Relaxed surfaces of KBi4Ti12Sb8Sn2 (P6/mmm)

Miller indices refer to the conventional cell with roughly a = 5.7 Å, c = 23.1 Å. A slab's termination, or an adsorbate's site, needn't be the most stable one. Unless it was free, the lattice is the bulk crystal's, which may come from another functional.

A (11-20) slab (16 Bi, 4 K, 32 Sb, 8 Sn and 48 Ti atoms), relaxed in r2SCAN+rVV10:
108
Lattice="9.8659 0 0 0 23.1312 0 0 0 26.9521" pbc="T T F"
Ti 2.278 9.314 8.012
Ti 2.278 13.817 8.012
Ti 2.379 4.448 8.062
Ti 2.379 18.683 8.062
Sb 3.134 6.913 8.765
Sb 3.134 16.218 8.765
Bi 6.674 2.421 9.025
Sb 6.541 6.966 9.013
Sb 6.541 16.165 9.013
Bi 6.674 20.71 9.025
Bi 3.531 2.145 9.096
Sn 3.342 11.566 9.129
Bi 3.531 20.986 9.096
Ti 4.92 9.167 9.23
Ti 4.92 13.964 9.23
Sb 0.014 4.434 9.306
Ti 4.946 4.706 9.254
Sb 9.853 9.418 9.312
Sb 9.853 13.713 9.312
Ti 4.946 18.425 9.254
Sb 0.014 18.697 9.306
K 0.113 0 9.506
Sn 6.425 11.566 9.451
Ti 7.385 4.765 10.54
Ti 7.38 9.147 10.541
Ti 7.38 13.984 10.541
Ti 7.385 18.367 10.54
Ti 2.498 4.642 10.641
Ti 2.478 9.164 10.609
Ti 2.478 13.968 10.609
Ti 2.498 18.489 10.641
K 4.911 0 11.914
Bi 8.142 2.193 11.984
Sb 4.961 4.746 12.033
Sb 1.644 6.924 12.026
Sb 4.962 9.218 12.024
Sb 4.962 13.913 12.024
Sb 1.644 16.207 12.026
Sb 4.961 18.385 12.033
Bi 8.142 20.939 11.984
Bi 1.693 2.207 12.144
Ti 9.856 4.631 12.097
Sb 8.25 6.938 12.054
Ti 0.006 9.214 12.094
Sn 1.693 11.566 12.093
Sn 8.218 11.566 12.062
Ti 0.006 13.917 12.094
Sb 8.25 16.193 12.054
Ti 9.856 18.5 12.097
Bi 1.693 20.924 12.144
Ti 2.482 4.656 13.5
Ti 7.415 4.656 13.452
Ti 2.485 9.187 13.478
Ti 7.418 9.187 13.474
Ti 2.485 13.944 13.478
Ti 7.418 13.944 13.474
Ti 2.482 18.476 13.5
Ti 7.415 18.476 13.452
Bi 6.626 2.207 14.808
Bi 6.626 20.924 14.808
Ti 4.923 4.631 14.855
Sb 0.028 4.746 14.919
Sb 3.317 6.938 14.898
Sb 6.577 6.924 14.927
Sb 0.029 9.218 14.928
Ti 4.939 9.214 14.858
Sn 3.286 11.566 14.891
Sn 6.626 11.566 14.86
Sb 0.029 13.913 14.928
Ti 4.939 13.917 14.858
Sb 3.317 16.193 14.898
Sb 6.577 16.207 14.927
Sb 0.028 18.385 14.919
Ti 4.923 18.5 14.855
K 9.844 0 15.039
Bi 3.209 2.193 14.968
Bi 3.209 20.939 14.968
Ti 7.431 4.642 16.311
Ti 7.411 9.164 16.343
Ti 7.411 13.968 16.343
Ti 7.431 18.489 16.311
Ti 2.452 4.765 16.412
Ti 2.447 9.147 16.411
Ti 2.447 13.984 16.411
Ti 2.452 18.367 16.412
K 5.046 0 17.446
Sn 1.492 11.566 17.501
Sb 4.947 4.434 17.646
Sb 4.92 9.418 17.64
Sb 4.92 13.713 17.64
Sb 4.947 18.697 17.646
Ti 0.013 4.706 17.698
Ti 9.853 9.167 17.722
Ti 9.853 13.964 17.722
Ti 0.013 18.425 17.698
Sn 8.275 11.566 17.823
Bi 8.464 2.145 17.856
Bi 1.741 2.421 17.928
Sb 1.608 6.966 17.939
Sb 1.608 16.165 17.939
Bi 1.741 20.71 17.928
Bi 8.464 20.986 17.856
Sb 8.067 6.913 18.187
Sb 8.067 16.218 18.187
Ti 7.312 4.448 18.89
Ti 7.211 9.314 18.94
Ti 7.211 13.817 18.94
Ti 7.312 18.683 18.89
